Relaxed crystal structures

LiYCu2Sb2 (P-3m1), relaxed in r2SCAN:
{"group": "P-3m1", "cell": {"a": 4.372, "c": 7.083}, "sites": [["Li", "1a", 0, 0, 0], ["Y", "1b", 0, 0, 0.5], ["Cu", "2d", "1/3", "2/3", 0.1622], ["Sb", "2d", "1/3", "2/3", 0.7602]]}

LiCuH2 (R-3m), relaxed in r2SCAN:
{"group": "R-3m", "cell": {"a": 2.746, "c": 13.627}, "sites": [["Li", "3a", 0, 0, 0], ["Cu", "3b", 0, 0, 0.5], ["H", "6c", 0, 0, 0.2432]]}

LiPd2CuH (P4/mmm), relaxed in r2SCAN:
{"group": "P4/mmm", "cell": {"a": 2.989, "c": 6.364}, "sites": [["H", "1a", 0, 0, 0], ["Li", "1c", 0.5, 0.5, 0], ["Pd", "2g", 0, 0, 0.2694], ["Cu", "1d", 0.5, 0.5, 0.5]]}

LiPdCuH2 (P3m1), relaxed in r2SCAN:
{"group": "P3m1", "cell": {"a": 2.839, "c": 6.521}, "sites": [["Li", "1a", 0, 0, 0], ["H", "1c", "2/3", "1/3", 0.2063], ["Pd", "1b", "1/3", "2/3", 0.3301], ["Cu", "1c", "2/3", "1/3", 0.6617], ["H", "1b", "1/3", "2/3", 0.7898]]}

LiPdCuH2 (R3m), relaxed in r2SCAN:
{"group": "R3m", "cell": {"a": 3.174, "c": 16.414}, "sites": [["Pd", "3a", 0, 0, 0], ["H", "3a", 0, 0, 0.1073], ["Li", "3a", 0, 0, 0.2267], ["Cu", "3a", 0, 0, 0.7815], ["H", "3a", 0, 0, 0.8901]]}

LiPt2CuH (P4/mmm), relaxed in r2SCAN:
{"group": "P4/mmm", "cell": {"a": 2.838, "c": 6.907}, "sites": [["H", "1a", 0, 0, 0], ["Li", "1c", 0.5, 0.5, 0], ["Pt", "2g", 0, 0, 0.2563], ["Cu", "1d", 0.5, 0.5, 0.5]]}

LiCu2Be3 (P6/mmm), relaxed in PBE:
{"group": "P6/mmm", "cell": {"a": 4.497, "c": 3.774}, "sites": [["Li", "1a", 0, 0, 0], ["Cu", "2c", "1/3", "2/3", 0], ["Be", "3g", 0.5, 0, 0.5]]}

LiCuBe (Imma), relaxed in PBE:
{"group": "Imma", "cell": {"a": 4.498, "b": 4.92, "c": 6.353}, "sites": [["Li", "4e", 0, 0.25, 0.1265], ["Cu", "4b", 0, 0, 0.5], ["Be", "4d", 0.25, 0.25, 0.75]]}

LiPd2CuH (P4/mmm), relaxed in r2SCAN:
{"group": "P4/mmm", "cell": {"a": 3.901, "c": 3.651}, "sites": [["Li", "1a", 0, 0, 0], ["Cu", "1c", 0.5, 0.5, 0], ["Pd", "2e", 0, 0.5, 0.5], ["H", "1b", 0, 0, 0.5]]}

Li2PdCuH (P4/mmm), relaxed in r2SCAN:
{"group": "P4/mmm", "cell": {"a": 3.833, "c": 3.681}, "sites": [["Pd", "1a", 0, 0, 0], ["Cu", "1c", 0.5, 0.5, 0], ["Li", "2e", 0, 0.5, 0.5], ["H", "1b", 0, 0, 0.5]]}

LiPd2CuH (P4/mmm), relaxed in r2SCAN:
{"group": "P4/mmm", "cell": {"a": 2.995, "c": 12.727}, "sites": [["Pd", "1a", 0, 0, 0], ["H", "2g", 0, 0, 0.1352], ["Li", "2h", 0.5, 0.5, 0.1378], ["Pd", "2g", 0, 0, 0.2704], ["Cu", "2h", 0.5, 0.5, 0.3863], ["Pd", "1b", 0, 0, 0.5]]}

LiPd2CuH (P3m1), relaxed in r2SCAN:
{"group": "P3m1", "cell": {"a": 2.807, "c": 8.452}, "sites": [["Li", "1a", 0, 0, 0], ["H", "1c", "2/3", "1/3", 0.1656], ["Pd", "1b", "1/3", "2/3", 0.2617], ["Cu", "1c", "2/3", "1/3", 0.5135], ["Pd", "1b", "1/3", "2/3", 0.7558]]}
